Relaxed structures from a DFT study of these cases:
- tricarbonyl(trimethylenemethane)ruthenium adsorbed on a full inhibitor layer of trimethoxy(phenyl)silane (bound by SiPh(OMe)3 + H* → SiC8H11O2* + CH4O; 2.1 per nm²) on amorphous SiO2 with 4.1 OH per nm²
- the reaction O-H* + Ru(tmm)(CO)3 → O-Ru(CO)3(tmm·H)* (Ru(tmm)(CO)3 = tricarbonyl(trimethylenemethane)ruthenium) at a full inhibitor layer of trimethoxy(phenyl)silane (bound by SiPh(OMe)3 + H* → SiC8H11O2* + CH4O; 2.1 per nm²) on amorphous SiO2 with 4.1 OH per nm²
- the reaction [C8H11O2Si]* + Ru(tmm)(CO)3 → [C8H11O2Si]Ru(tmm)(CO)2* + CO (Ru(tmm)(CO)3 = tricarbonyl(trimethylenemethane)ruthenium) at a full inhibitor layer of trimethoxy(phenyl)silane (bound by SiPh(OMe)3 + H* → SiC8H11O2* + CH4O; 2.1 per nm²) on amorphous SiO2 with 4.1 OH per nm²
- the reaction Ru(tmm)(CO)3 → Ru(tmm)(CO)2* + CO (Ru(tmm)(CO)3 = tricarbonyl(trimethylenemethane)ruthenium) at a full inhibitor layer of trimethoxy(phenyl)silane (bound by SiPh(OMe)3 + H* → SiC8H11O2* + CH4O; 2.1 per nm²) on amorphous SiO2 with 4.1 OH per nm²
- tricarbonyl(trimethylenemethane)ruthenium adsorbed on a full inhibitor layer of trimethoxy(phenyl)silane (bound by SiPh(OMe)3 + H* → SiC8H11O2* + CH4O; 2.1 per nm²), less one molecule per cell, on amorphous SiO2 with 4.1 OH per nm²
- the reaction O-H* + Ru(tmm)(CO)3 → O-Ru(CO)3(tmm·H)* (Ru(tmm)(CO)3 = tricarbonyl(trimethylenemethane)ruthenium) at a full inhibitor layer of trimethoxy(phenyl)silane (bound by SiPh(OMe)3 + H* → SiC8H11O2* + CH4O; 2.1 per nm²), less one molecule per cell, on amorphous SiO2 with 4.1 OH per nm²
- the reaction Ru(tmm)(CO)3 → Ru(tmm)(CO)2* + CO (Ru(tmm)(CO)3 = tricarbonyl(trimethylenemethane)ruthenium) at a full inhibitor layer of trimethoxy(phenyl)silane (bound by SiPh(OMe)3 + H* → SiC8H11O2* + CH4O; 2.1 per nm²), less one molecule per cell, on amorphous SiO2 with 4.1 OH per nm²
- the reaction [C8H11O2Si]* + Ru(tmm)(CO)3 → [C8H11O2Si]Ru(tmm)(CO)2* + CO (Ru(tmm)(CO)3 = tricarbonyl(trimethylenemethane)ruthenium) at a full inhibitor layer of trimethoxy(phenyl)silane (bound by SiPh(OMe)3 + H* → SiC8H11O2* + CH4O; 2.1 per nm²), less one molecule per cell, on amorphous SiO2 with 4.1 OH per nm²

They can include metastable forms and reference structures, such as a clean host or a free molecule. Learned potentials proposed many of the starting structures, and made any amorphous part.

A slab (C22H38O66RuSi31), relaxed in r2SCAN+rVV10 with the first 34 atoms held:
158
Lattice="12.0481 0 0 -0.1842 12.0409 0 0 0 32.5" pbc="T T F"
H 6.495 8.504 6
H 1.397 2.37 6.221
H 5.891 4.253 6.189
H 11.44 11.547 6.236
O 0.269 11.591 6.618
O 0.771 2.226 6.933
O 8.161 3.645 7.092
H 10.633 4.226 7.212
Si 6.606 3.958 7.436
Si 6.571 8.685 7.449
Si 0.771 0.764 7.654
O 7.192 10.182 7.744
H 2.94 4.14 7.884
Si 9.444 3.98 8.027
O 5.941 2.668 8.148
O 7.549 7.546 8.092
O 5.076 8.57 8.086
O 2.237 0.405 8.21
O 6.488 5.182 8.481
O 9.145 0.083 8.704
O 11.695 0.874 8.784
O 9.067 5.368 8.81
O 3.884 10.753 8.875
O 9.703 2.679 8.951
Si 7.654 6.183 8.968
Si 7.948 10.878 9.001
Si 3.326 0.06 9.347
Si 10.2 1.178 9.301
Si 4.285 9.267 9.312
O 8.806 9.659 9.647
O 2.968 8.441 9.835
O 6.863 11.426 10.101
O 5.329 9.28 10.562
O 2.308 11.819 10.685
Si 3.02 4.295 9.328
O 3.054 5.892 9.447
O 4.474 1.158 9.658
Si 5.368 2.508 9.669
O 4.378 3.732 9.998
O 1.794 3.619 10.149
O 7.317 6.448 10.525
Si 2.865 7.018 10.557
O 6.532 2.613 10.804
O 10.34 1.097 10.903
O 1.411 6.778 11.231
Si 9.175 9.467 11.218
O 10.655 10.016 11.463
O 11.715 3.271 11.552
O 4.133 7.037 11.579
Si 1.279 3.321 11.658
Si 7.084 11.494 11.707
O 9.032 3.16 11.807
O 9.003 7.959 11.751
Si 10.446 2.349 11.94
Si 4.977 8.399 11.923
O 7.966 0.851 12.046
Si 7.596 2.422 12.02
Si 7.672 7.054 11.975
Si 1.988 0.3 12.124
O 8.128 10.331 12.108
O 1.958 1.937 12.209
O 0.293 11.845 12.315
O 6.409 7.937 12.524
O 1.663 4.585 12.638
Si 1.143 6.138 12.697
O 5.827 11.362 12.715
Si 11.42 10.607 12.754
O 3.995 9.269 12.862
O 7.998 5.909 13.053
O 11.661 6.2 13.233
O 0.302 9.381 13.239
O 2.711 11.624 13.261
O 10.766 1.788 13.416
H 3.99 5.497 13.435
O 7.046 2.745 13.51
O 1.915 7.179 13.692
O 10.343 11.197 13.83
H 5.541 4.767 13.87
Si 3.354 10.292 13.947
H 7.761 10.097 14.145
C 4.583 5.119 14.261
Si 1.145 8.497 14.303
Si 5.923 11.32 14.374
Si 10.278 0.65 14.456
O 9.236 4.221 14.635
Si 8.548 5.685 14.561
H 4.063 4.275 14.725
O 8.743 0.989 14.783
Si 11.293 6.53 14.802
O 7.125 10.345 14.826
Si 7.382 1.874 14.877
H 1.805 3.315 14.89
O 9.71 6.783 14.91
O 2.276 9.493 14.866
O 4.52 10.761 14.936
O 6.202 0.769 14.967
O 4.755 6.18 15.203
O 0.034 7.875 15.306
H 9.418 3.912 15.54
H 1.927 1.682 15.594
O 7.382 5.894 15.636
O 11.854 5.318 15.693
O 11.19 0.705 15.801
C 1.759 2.737 15.814
H 9.329 9.753 15.991
H 11.603 1.569 16.066
O 7.446 2.743 16.215
Si 5.924 6.059 16.323
O 0.463 2.854 16.416
H 4.213 8.477 16.423
H 2.528 3.084 16.507
H 6.761 3.382 16.508
Si 11.89 4.285 16.939
H 8.017 11.655 16.942
C 9.799 9.646 16.961
O 5.794 4.617 17.129
H 10.401 8.758 17.104
O 10.362 3.843 17.293
C 4.882 8.51 17.274
H 0.861 7.015 17.405
C 5.805 7.479 17.473
H 3.791 4.844 17.697
Ru 10.77 11.528 17.743
C 0.479 10.864 17.787
O 1.503 10.346 17.929
C 8.519 11.488 17.887
C 4.721 4.388 18.048
H 4.097 10.374 17.98
H 4.582 3.311 18.145
H 9.391 5.479 18.148
C 9.185 10.248 18.096
C 1.209 6.396 18.224
C 4.812 9.581 18.157
H 8.59 3.895 18.296
C 9.549 4.41 18.325
C 0.861 5.037 18.279
C 6.647 7.539 18.593
H 8.125 12.022 18.744
H 7.373 6.751 18.768
C 11.187 0.955 18.882
H 4.967 4.811 19.023
H 2.281 8.016 19.13
C 2.016 6.968 19.2
C 1.349 4.268 19.346
H 10.017 4.265 19.299
C 5.655 9.624 19.261
C 10.019 10.226 19.275
H 1.097 3.216 19.416
C 6.571 8.6 19.483
H 10.63 9.348 19.457
O 11.247 1.769 19.703
H 5.604 10.46 19.949
H 9.669 10.736 20.165
C 2.15 4.842 20.325
C 2.485 6.19 20.252
H 7.235 8.639 20.338
H 3.119 6.635 21.01
H 2.517 4.234 21.144

A slab (C16H32O64Si31), relaxed in r2SCAN+rVV10 with the first 34 atoms held:
143
Lattice="12.0481 0 0 -0.1842 12.0409 0 0 0 30" pbc="T T F"
H 6.495 8.504 6
H 1.397 2.37 6.221
H 5.891 4.253 6.189
H 11.44 11.547 6.236
O 0.269 11.591 6.618
O 0.771 2.226 6.933
O 8.161 3.645 7.092
H 10.633 4.226 7.212
Si 6.606 3.958 7.436
Si 6.571 8.685 7.449
Si 0.771 0.764 7.654
O 7.192 10.182 7.744
H 2.94 4.14 7.884
Si 9.444 3.98 8.027
O 5.941 2.668 8.148
O 7.549 7.546 8.092
O 5.076 8.57 8.086
O 2.237 0.405 8.21
O 6.488 5.182 8.481
O 9.145 0.083 8.704
O 11.695 0.874 8.784
O 9.067 5.368 8.81
O 3.884 10.753 8.875
O 9.703 2.679 8.951
Si 7.654 6.183 8.968
Si 7.948 10.878 9.001
Si 3.326 0.06 9.346
Si 10.2 1.178 9.301
Si 4.285 9.267 9.312
O 8.806 9.659 9.647
O 2.968 8.441 9.835
O 6.863 11.426 10.101
O 5.329 9.28 10.562
O 2.308 11.819 10.685
Si 3.024 4.301 9.329
O 3.041 5.896 9.464
O 4.476 1.16 9.661
Si 5.37 2.51 9.671
O 4.386 3.738 9.994
O 1.801 3.615 10.144
O 7.31 6.46 10.521
Si 2.859 7.023 10.575
O 6.538 2.616 10.813
O 10.328 1.077 10.9
Si 9.187 9.473 11.218
O 1.411 6.792 11.266
O 11.718 3.26 11.521
O 10.661 10.026 11.487
O 4.13 7.04 11.594
Si 1.287 3.323 11.653
O 9.004 7.962 11.737
Si 7.087 11.473 11.71
Si 10.472 2.322 11.923
O 9.046 3.149 11.858
Si 4.961 8.412 11.922
O 7.957 0.839 12.05
Si 7.587 2.401 12.035
Si 7.653 7.09 11.966
Si 1.995 0.297 12.128
O 8.152 10.339 12.109
O 1.954 1.933 12.196
O 0.309 11.825 12.33
O 6.399 7.981 12.517
O 1.656 4.581 12.639
Si 1.144 6.134 12.728
O 5.843 11.316 12.727
Si 11.426 10.6 12.789
O 3.963 9.271 12.858
O 7.94 5.963 13.065
O 11.662 6.192 13.272
O 0.269 9.346 13.276
O 2.729 11.638 13.268
O 10.776 1.804 13.406
O 7.097 2.733 13.542
H 9.242 3.873 13.62
O 1.919 7.17 13.731
O 10.392 11.219 13.89
Si 3.343 10.295 13.956
Si 1.125 8.476 14.341
H 7.945 10.267 14.445
Si 5.941 11.277 14.386
Si 10.363 0.688 14.51
O 9.264 4.248 14.51
Si 8.531 5.692 14.55
H 1.277 2.637 14.741
O 8.806 0.973 14.828
H 3.033 2.884 14.779
Si 11.27 6.499 14.849
O 6.245 0.734 14.943
Si 7.43 1.836 14.903
O 9.683 6.78 14.941
O 2.249 9.508 14.871
O 7.092 10.266 14.891
O 4.531 10.725 14.941
H 5.3 7.863 14.974
H 4.255 6.46 15.328
C 2.141 2.78 15.396
O 0.039 7.829 15.358
O 7.353 5.783 15.628
O 11.71 5.226 15.715
C 4.678 7.385 15.732
O 11.327 0.778 15.791
H 2.242 1.904 16.04
H 3.866 8.053 16.01
H 11.527 1.625 16.225
O 2.007 3.96 16.187
O 7.452 2.687 16.251
H 6.725 3.312 16.466
Si 0.613 4.496 16.815
O 5.455 7.141 16.907
Si 6.503 5.914 17
H 9.853 3.851 17.137
O 5.731 4.459 17.074
O 11.821 3.162 17.29
H 3.094 5.878 17.472
C 10.486 3.266 17.808
H 3.951 3.743 17.814
H 10.072 2.26 17.878
C 1.035 5.764 18.086
C 2.331 6.295 18.118
C 4.947 3.993 18.178
H 7.477 8.344 18.341
C 7.513 6.198 18.516
H 5.422 3.102 18.592
H 10.502 3.718 18.801
H 11.082 6.001 18.882
C 0.061 6.354 18.902
C 2.651 7.366 18.941
C 7.824 7.501 18.928
H 3.659 7.767 18.928
H 7.747 4.106 18.989
H 4.865 4.753 18.958
C 7.966 5.126 19.293
C 0.381 7.416 19.737
C 1.675 7.924 19.758
C 8.558 7.722 20.085
H 11.66 7.859 20.359
H 8.791 8.736 20.391
H 1.918 8.762 20.4
C 8.694 5.346 20.457
C 8.987 6.646 20.854
H 9.031 4.507 21.054
H 9.553 6.817 21.762

A slab (C23H38O67RuSi31), relaxed in r2SCAN+rVV10 with the first 34 atoms held:
160
Lattice="12.0481 0 0 -0.1842 12.0409 0 0 0 32.5" pbc="T T F"
H 6.495 8.504 6
H 1.397 2.37 6.221
H 5.891 4.253 6.189
H 11.44 11.547 6.236
O 0.269 11.591 6.618
O 0.771 2.226 6.933
O 8.161 3.645 7.092
H 10.633 4.226 7.212
Si 6.606 3.958 7.436
Si 6.571 8.685 7.449
Si 0.771 0.764 7.654
O 7.192 10.182 7.744
H 2.94 4.14 7.884
Si 9.444 3.98 8.027
O 5.941 2.668 8.148
O 7.549 7.546 8.092
O 5.076 8.57 8.086
O 2.237 0.405 8.21
O 6.488 5.182 8.481
O 9.145 0.083 8.704
O 11.695 0.874 8.784
O 9.067 5.368 8.81
O 3.884 10.753 8.875
O 9.703 2.679 8.951
Si 7.654 6.183 8.968
Si 7.948 10.878 9.001
Si 3.326 0.06 9.347
Si 10.2 1.178 9.301
Si 4.285 9.267 9.312
O 8.806 9.659 9.647
O 2.968 8.441 9.835
O 6.863 11.426 10.101
O 5.329 9.28 10.562
O 2.308 11.819 10.685
Si 3.016 4.293 9.332
O 3.016 5.888 9.474
O 4.475 1.162 9.662
Si 5.37 2.513 9.67
O 4.385 3.742 9.994
O 1.803 3.587 10.148
O 7.302 6.469 10.514
Si 2.853 7.024 10.58
O 6.546 2.629 10.804
O 10.334 1.07 10.9
Si 9.196 9.479 11.215
O 1.41 6.793 11.286
O 10.68 10.008 11.481
O 11.735 3.24 11.559
O 4.136 7.039 11.586
Si 1.305 3.305 11.666
O 9.009 7.969 11.728
Si 7.089 11.482 11.709
Si 10.483 2.299 11.942
O 9.063 3.14 11.867
Si 4.968 8.409 11.926
O 7.953 0.85 12.045
Si 7.589 2.414 12.032
Si 7.66 7.095 11.954
Si 2.005 0.284 12.138
O 8.166 10.354 12.106
O 1.973 1.92 12.219
O 0.315 11.816 12.341
O 6.408 7.977 12.519
O 1.703 4.572 12.63
Si 1.174 6.12 12.749
O 5.845 11.327 12.725
Si 11.439 10.581 12.787
O 3.977 9.266 12.865
O 7.977 5.956 13.025
O 11.714 6.124 13.345
O 0.295 9.345 13.293
O 2.733 11.616 13.274
O 10.776 1.754 13.418
O 7.08 2.768 13.527
H 9.277 3.886 13.552
H 4.58 5.472 13.628
O 1.948 7.167 13.737
O 10.383 11.184 13.881
Si 3.364 10.283 13.97
H 7.911 10.228 14.314
O 9.338 4.263 14.441
Si 1.159 8.47 14.357
Si 5.948 11.309 14.387
Si 10.295 0.646 14.5
Si 8.584 5.695 14.505
C 4.351 5.226 14.666
O 8.753 0.996 14.792
H 2.209 3.163 14.769
H 3.275 5.119 14.787
O 6.205 0.776 14.935
Si 7.389 1.879 14.9
H 4.824 4.27 14.918
Si 11.307 6.489 14.906
O 9.722 6.788 14.923
O 2.283 9.493 14.897
O 7.14 10.342 14.876
O 4.548 10.737 14.946
O 0.072 7.834 15.375
O 4.792 6.281 15.521
O 7.427 5.752 15.591
H 0.959 2.316 15.71
C 1.919 2.834 15.767
O 11.135 0.814 15.865
O 11.725 5.273 15.866
H 2.673 2.143 16.148
H 11.754 0.147 16.172
O 7.44 2.727 16.241
Si 6.104 6.093 16.46
H 6.834 3.427 16.567
O 1.857 3.96 16.644
H 4.595 8.631 16.64
H 9.86 4.011 16.666
Si 0.495 4.677 17.147
H 2.685 6.677 17.241
O 6.003 4.703 17.336
C 5.442 8.707 17.312
H 9.912 2.387 17.36
C 10.116 3.435 17.548
C 6.314 7.623 17.451
O 1.158 12.034 17.644
H 3.991 4.317 17.742
O 11.525 3.569 17.838
H 4.982 10.725 17.875
C 5.662 9.89 18.006
C 2.04 6.846 18.1
C 0.973 0.879 18.294
C 4.94 4.441 18.266
C 0.942 6.006 18.332
C 7.417 7.756 18.305
H 9.543 3.78 18.411
H 8.118 6.934 18.42
H 5.186 3.524 18.798
H 3.177 8.534 18.778
C 6.76 10.006 18.85
H 4.851 5.257 18.986
C 2.322 7.896 18.964
C 7.638 8.937 19.001
H 6.937 10.931 19.386
H 9.518 1.53 19.546
Ru 0.275 2.17 19.451
C 0.138 6.249 19.452
H 11.344 5.597 19.66
H 8.498 9.028 19.655
H 10.302 12.017 19.715
C 1.87 3.102 19.819
C 10.419 1.042 19.898
C 1.51 8.124 20.07
O 2.853 3.575 20.19
C 0.419 7.3 20.316
H 1.736 8.942 20.744
H 10.22 3.553 20.825
C 11.109 1.588 21.019
H 0.279 11.966 21.086
C 0.354 0.99 21.249
C 11.099 3.007 21.151
H 11.839 7.471 21.183
H 11.68 3.467 21.94
H 0.984 1.406 22.027
O 6.029 2.378 23.731
C 6.125 2.708 24.803

A slab (C22H38O66RuSi31), relaxed in r2SCAN+rVV10 with the first 34 atoms held:
158
Lattice="12.0481 0 0 -0.1842 12.0409 0 0 0 32.5" pbc="T T F"
H 6.495 8.504 6
H 1.397 2.37 6.221
H 5.891 4.253 6.189
H 11.44 11.547 6.236
O 0.269 11.591 6.618
O 0.771 2.226 6.933
O 8.161 3.645 7.092
H 10.633 4.226 7.212
Si 6.606 3.958 7.436
Si 6.571 8.685 7.449
Si 0.771 0.764 7.654
O 7.192 10.182 7.744
H 2.94 4.14 7.884
Si 9.444 3.98 8.027
O 5.941 2.668 8.148
O 7.549 7.546 8.092
O 5.076 8.57 8.086
O 2.237 0.405 8.21
O 6.488 5.182 8.481
O 9.145 0.083 8.704
O 11.695 0.874 8.784
O 9.067 5.368 8.81
O 3.884 10.753 8.875
O 9.703 2.679 8.951
Si 7.654 6.183 8.968
Si 7.948 10.878 9.001
Si 3.326 0.06 9.347
Si 10.2 1.178 9.301
Si 4.285 9.267 9.312
O 8.806 9.659 9.647
O 2.968 8.441 9.835
O 6.863 11.426 10.101
O 5.329 9.28 10.562
O 2.308 11.819 10.685
Si 3.02 4.292 9.329
O 3.023 5.886 9.47
O 4.475 1.161 9.66
Si 5.369 2.51 9.67
O 4.386 3.74 9.996
O 1.801 3.58 10.131
O 7.311 6.458 10.521
Si 2.852 7.024 10.573
O 6.539 2.616 10.812
O 10.329 1.069 10.899
Si 9.196 9.479 11.215
O 1.398 6.798 11.258
O 11.725 3.246 11.535
O 10.677 10.014 11.489
Si 1.295 3.303 11.647
O 4.129 7.037 11.586
O 9.014 7.968 11.726
Si 7.088 11.477 11.71
Si 10.474 2.308 11.926
O 9.05 3.144 11.852
Si 4.966 8.407 11.926
Si 7.586 2.405 12.035
Si 7.666 7.095 11.959
Si 2 0.281 12.139
O 7.957 0.843 12.06
O 8.157 10.343 12.104
O 1.959 1.92 12.208
O 0.312 11.811 12.352
O 6.405 7.968 12.515
O 1.691 4.58 12.601
Si 1.161 6.128 12.719
O 5.844 11.327 12.728
Si 11.416 10.594 12.805
O 3.977 9.267 12.862
O 7.993 5.976 13.051
O 11.703 6.128 13.324
O 0.247 9.347 13.335
O 2.734 11.616 13.271
O 10.76 1.778 13.405
O 7.091 2.761 13.536
H 9.259 3.879 13.539
H 4.816 5.338 13.576
O 1.936 7.175 13.706
O 10.338 11.218 13.863
Si 3.362 10.282 13.969
O 9.332 4.243 14.432
Si 1.149 8.467 14.358
H 7.94 10.271 14.355
Si 5.948 11.303 14.39
Si 10.306 0.681 14.506
H 2.274 3.249 14.538
H 3.337 5.17 14.55
Si 8.6 5.685 14.525
C 4.422 5.189 14.584
O 6.212 0.771 14.939
O 8.768 1.01 14.86
Si 7.389 1.88 14.916
Si 11.343 6.448 14.905
O 2.282 9.482 14.888
O 7.138 10.337 14.884
O 4.548 10.732 14.944
H 4.773 4.224 14.967
O 9.758 6.74 14.977
O 4.816 6.27 15.428
O 0.101 7.789 15.394
H 1.188 2.181 15.463
C 2.088 2.798 15.51
O 7.449 5.743 15.621
O 11.309 0.854 15.744
H 2.937 2.172 15.782
O 11.813 5.202 15.804
O 7.41 2.738 16.256
H 9.937 3.516 16.411
Si 6.092 6.12 16.422
O 1.964 3.83 16.497
H 6.798 3.435 16.563
H 11.118 0.733 16.685
H 4.343 8.481 16.753
Si 0.591 4.498 17.021
H 2.509 6.739 17.168
O 5.954 4.762 17.345
C 6.263 7.702 17.338
C 5.255 8.672 17.307
O 2.061 12.03 17.265
C 10.198 3.465 17.463
O 11.631 3.312 17.604
H 3.948 4.335 17.73
C 1.528 0.699 17.821
H 9.721 2.602 17.912
C 5.424 9.897 17.942
H 4.638 10.642 17.888
H 9.862 4.369 17.98
H 8.259 7.271 18.043
C 7.451 7.996 18.023
C 1.951 6.724 18.101
C 4.875 4.544 18.267
C 0.993 5.726 18.329
H 9.704 0.59 18.481
H 10.716 11.24 18.483
C 6.607 10.168 18.619
C 7.622 9.218 18.657
C 10.654 0.197 18.833
H 5.138 3.69 18.888
H 4.734 5.419 18.906
H 2.958 8.454 18.876
Ru 0.368 1.636 18.964
C 2.209 7.694 19.062
H 6.744 11.127 19.107
H 8.549 9.434 19.177
C 0.305 5.727 19.549
C 1.753 2.646 19.741
H 11.626 4.949 19.756
C 11.099 0.568 20.142
H 0.484 11.153 20.092
H 9.939 2.398 20.237
O 2.63 3.158 20.283
C 1.511 7.68 20.265
C 0.375 0.09 20.457
C 0.56 6.697 20.51
C 10.84 1.898 20.575
H 1.717 8.434 21.017
H 0.82 0.386 21.4
H 11.235 2.22 21.53
H 0.024 6.681 21.451
